Relaxed structures from a DFT study of these cases:
- pseudomorphic Co on Cu(100)
- Co (P63/mmc)

They can include metastable forms and reference structures, such as a clean host or a free molecule. Learned potentials proposed many of the starting structures, and made any amorphous part.

A clean slab (Cu9), relaxed in r2SCAN+rVV10 with the first 2 atoms held:
9
Lattice="2.5177 0 0 0 2.5177 0 0 0 36.2" pbc="T T F"
Cu 0 0 2
Cu 1.259 1.259 3.78
Cu 0 0 5.569
Cu 1.259 1.259 7.355
Cu 0 0 9.138
Cu 1.259 1.259 10.922
Cu 0 0 12.708
Cu 1.259 1.259 14.499
Cu 0 0 16.233

Whole layers (CoCu9, net moment 1.9 μB), relaxed in r2SCAN+rVV10 with the first 2 atoms held:
10
Lattice="2.5177 0 0 0 2.5177 0 0 0 36.2" pbc="T T F"
Cu 0 0 2
Cu 1.259 1.259 3.78
Cu 2.517 0.001 5.568
Cu 1.258 1.26 7.352
Cu 2.517 0.002 9.133
Cu 1.257 1.261 10.915
Cu 2.516 0.003 12.696
Cu 1.257 1.262 14.477
Cu 2.516 0.003 16.269
Co 1.279 1.24 18.041

A clean slab (Cu9), relaxed in PBEsol with the first 2 atoms held:
9
Lattice="2.52 0 0 0 2.52 0 0 0 36.2326" pbc="T T F"
Cu 0 0 2.002
Cu 1.26 1.26 3.784
Cu 0 0 5.571
Cu 1.26 1.26 7.357
Cu 0 0 9.141
Cu 1.26 1.26 10.926
Cu 0 0 12.712
Cu 1.26 1.26 14.502
Cu 0 0 16.233

Whole layers (CoCu9, net moment 1.8 μB), relaxed in PBEsol with the first 2 atoms held:
10
Lattice="2.52 0 0 0 2.52 0 0 0 36.2326" pbc="T T F"
Cu 0 0 2.002
Cu 1.26 1.26 3.784
Cu 0 0 5.571
Cu 1.26 1.26 7.356
Cu 0 0 9.14
Cu 1.26 1.26 10.925
Cu 0 0 12.708
Cu 1.26 1.26 14.489
Cu 0 0 16.284
Co 1.26 1.26 18.019

A clean slab (Cu9), relaxed in rev-vdW-DF2 with the first 2 atoms held:
9
Lattice="2.5511 0 0 0 2.5511 0 0 0 36.68" pbc="T T F"
Cu 0 0 2.026
Cu 1.276 1.276 3.83
Cu 0 0 5.642
Cu 1.276 1.276 7.451
Cu 0 0 9.258
Cu 1.276 1.276 11.065
Cu 0 0 12.874
Cu 1.276 1.276 14.688
Cu 0 0 16.446

Whole layers (CoCu9, net moment 1.8 μB), relaxed in rev-vdW-DF2 with the first 2 atoms held:
10
Lattice="2.5511 0 0 0 2.5511 0 0 0 36.68" pbc="T T F"
Cu 0 0 2.026
Cu 1.276 1.276 3.83
Cu 0 0 5.64
Cu 1.276 1.276 7.448
Cu 0 0 9.253
Cu 1.276 1.276 11.06
Cu 0.001 0 12.865
Cu 1.276 1.275 14.669
Cu 0.001 2.551 16.487
Co 1.276 1.275 18.244

A clean slab (Cu9), relaxed in RPBE with the first 2 atoms held:
9
Lattice="2.5973 0 0 0 2.5973 0 0 0 37.3439" pbc="T T F"
Cu 0 0 2.063
Cu 1.299 1.299 3.9
Cu 0 0 5.743
Cu 1.299 1.299 7.584
Cu 0 0 9.423
Cu 1.299 1.299 11.262
Cu 0 0 13.102
Cu 1.299 1.299 14.949
Cu 0 0 16.731

Whole layers (CoCu9, net moment 1.9 μB), relaxed in RPBE with the first 2 atoms held:
10
Lattice="2.5973 0 0 0 2.5973 0 0 0 37.3439" pbc="T T F"
Cu 0 0 2.063
Cu 1.299 1.299 3.9
Cu 0.001 2.597 5.743
Cu 1.3 1.297 7.583
Cu 0.002 2.595 9.421
Cu 1.302 1.296 11.261
Cu 0.004 2.594 13.098
Cu 1.303 1.294 14.934
Cu 0.005 2.592 16.787
Co 1.304 1.294 18.569

Whole layers (Co2Cu9, net moment 3.7 μB), relaxed in r2SCAN+rVV10 with the first 2 atoms held:
11
Lattice="2.5177 0 0 0 2.5177 0 0 0 36.2" pbc="T T F"
Cu 0 0 2
Cu 1.259 1.259 3.78
Cu 0 0 5.568
Cu 1.26 1.259 7.353
Cu 0.001 2.517 9.136
Cu 1.261 1.258 10.918
Cu 0.003 2.516 12.698
Cu 1.263 1.256 14.479
Cu 0.006 2.514 16.258
Co 1.267 1.254 18.065
Co 0.008 2.512 19.709

Whole layers (Co2Cu9, net moment 3.3 μB), relaxed in PBEsol with the first 2 atoms held:
11
Lattice="2.52 0 0 0 2.52 0 0 0 36.2326" pbc="T T F"
Cu 0 0 2.002
Cu 1.26 1.26 3.784
Cu 2.52 0 5.571
Cu 1.259 1.26 7.358
Cu 2.519 0.001 9.142
Cu 1.258 1.261 10.926
Cu 2.518 0.001 12.709
Cu 1.258 1.261 14.491
Cu 2.517 0.002 16.27
Co 1.257 1.262 18.066
Co 2.517 0.002 19.588

Whole layers (Co2Cu9, net moment 3.4 μB), relaxed in rev-vdW-DF2 with the first 2 atoms held:
11
Lattice="2.5511 0 0 0 2.5511 0 0 0 36.68" pbc="T T F"
Cu 0 0 2.026
Cu 1.276 1.276 3.83
Cu 2.551 0 5.64
Cu 1.275 1.276 7.449
Cu 2.55 0.001 9.256
Cu 1.274 1.276 11.061
Cu 2.55 0.001 12.866
Cu 1.274 1.276 14.67
Cu 2.549 0.001 16.471
Co 1.274 1.277 18.287
Co 2.549 0.001 19.815

Whole layers (Co2Cu9, net moment 3.5 μB), relaxed in RPBE with the first 2 atoms held:
11
Lattice="2.5973 0 0 0 2.5973 0 0 0 37.3439" pbc="T T F"
Cu 0 0 2.063
Cu 1.299 1.299 3.9
Cu 0 0 5.743
Cu 1.299 1.298 7.586
Cu 0 0 9.426
Cu 1.299 1.298 11.265
Cu 0 0 13.102
Cu 1.299 1.298 14.941
Cu 0.001 0 16.774
Co 1.299 1.299 18.626
Co 0 0 20.183

Whole layers (Co3Cu9, net moment 5.5 μB), relaxed in r2SCAN+rVV10 with the first 2 atoms held:
12
Lattice="2.5177 0 0 0 2.5177 0 0 0 36.2" pbc="T T F"
Cu 0 0 2
Cu 1.259 1.259 3.78
Cu 0 0 5.569
Cu 1.259 1.259 7.355
Cu 0 0 9.138
Cu 1.259 1.259 10.922
Cu 2.517 0 12.703
Cu 1.258 1.259 14.484
Cu 2.517 0 16.262
Co 1.258 1.259 18.06
Co 2.517 0 19.759
Co 1.258 1.259 21.43

Whole layers (Co3Cu9, net moment 5.1 μB), relaxed in PBEsol with the first 2 atoms held:
12
Lattice="2.52 0 0 0 2.52 0 0 0 36.2326" pbc="T T F"
Cu 0 0 2.002
Cu 1.26 1.26 3.784
Cu 0 0 5.57
Cu 1.26 1.26 7.356
Cu 0 0 9.139
Cu 1.26 1.26 10.923
Cu 0 0 12.705
Cu 1.26 1.26 14.485
Cu 0 0 16.268
Co 1.26 1.26 18.036
Co 0 0 19.706
Co 1.26 1.26 21.317

Whole layers (Co3Cu9, net moment 5.1 μB), relaxed in rev-vdW-DF2 with the first 2 atoms held:
12
Lattice="2.5511 0 0 0 2.5511 0 0 0 36.68" pbc="T T F"
Cu 0 0 2.026
Cu 1.276 1.276 3.83
Cu 0 0 5.64
Cu 1.276 1.276 7.449
Cu 0 0 9.255
Cu 1.276 1.276 11.062
Cu 0 0 12.867
Cu 1.276 1.276 14.669
Cu 0 0 16.474
Co 1.276 1.276 18.261
Co 0 0 19.938
Co 1.276 1.276 21.561

Whole layers (Co3Cu9, net moment 5.3 μB), relaxed in RPBE with the first 2 atoms held:
12
Lattice="2.5973 0 0 0 2.5973 0 0 0 37.3439" pbc="T T F"
Cu 0 0 2.063
Cu 1.299 1.299 3.9
Cu 0 0 5.743
Cu 1.299 1.299 7.585
Cu 0 0 9.424
Cu 1.299 1.299 11.263
Cu 0 0 13.101
Cu 1.299 1.299 14.937
Cu 0 0 16.775
Co 1.299 1.299 18.597
Co 0 0 20.305
Co 1.299 1.299 21.947

Whole layers (CoCu9, net moment 1.8 μB), relaxed in r2SCAN+rVV10 with the first 2 atoms held:
10
Lattice="2.5177 0 0 0 2.5177 0 0 0 36.2" pbc="T T F"
Cu 0 0 2
Cu 1.259 1.259 3.78
Cu 0.001 0.001 5.568
Cu 1.26 1.26 7.353
Cu 0.001 0.001 9.135
Cu 1.261 1.261 10.917
Cu 0.002 0.002 12.696
Cu 1.262 1.262 14.481
Co 2.508 2.508 16.288
Cu 1.24 1.24 18.023

Whole layers (CoCu9, net moment 1.6 μB), relaxed in PBEsol with the first 2 atoms held:
10
Lattice="2.52 0 0 0 2.52 0 0 0 36.2326" pbc="T T F"
Cu 0 0 2.002
Cu 1.26 1.26 3.784
Cu 0 0 5.57
Cu 1.26 1.26 7.356
Cu 0 0 9.138
Cu 1.26 1.26 10.921
Cu 0 0 12.703
Cu 1.26 1.26 14.487
Co 0 0 16.25
Cu 1.26 1.26 17.936

Whole layers (CoCu9, net moment 1.6 μB), relaxed in rev-vdW-DF2 with the first 2 atoms held:
10
Lattice="2.5511 0 0 0 2.5511 0 0 0 36.68" pbc="T T F"
Cu 0 0 2.026
Cu 1.276 1.276 3.83
Cu 0 0 5.64
Cu 1.276 1.276 7.449
Cu 0 0 9.253
Cu 1.276 1.276 11.058
Cu 0 0 12.861
Cu 1.276 1.276 14.669
Co 0 0 16.451
Cu 1.276 1.276 18.16

Whole layers (CoCu9, net moment 1.7 μB), relaxed in RPBE with the first 2 atoms held:
10
Lattice="2.5973 0 0 0 2.5973 0 0 0 37.3439" pbc="T T F"
Cu 0 0 2.063
Cu 1.299 1.299 3.9
Cu 0 0 5.742
Cu 1.299 1.299 7.583
Cu 0 0 9.419
Cu 1.299 1.299 11.256
Cu 0 0 13.091
Cu 1.299 1.299 14.933
Co 0 0 16.751
Cu 1.298 1.298 18.483
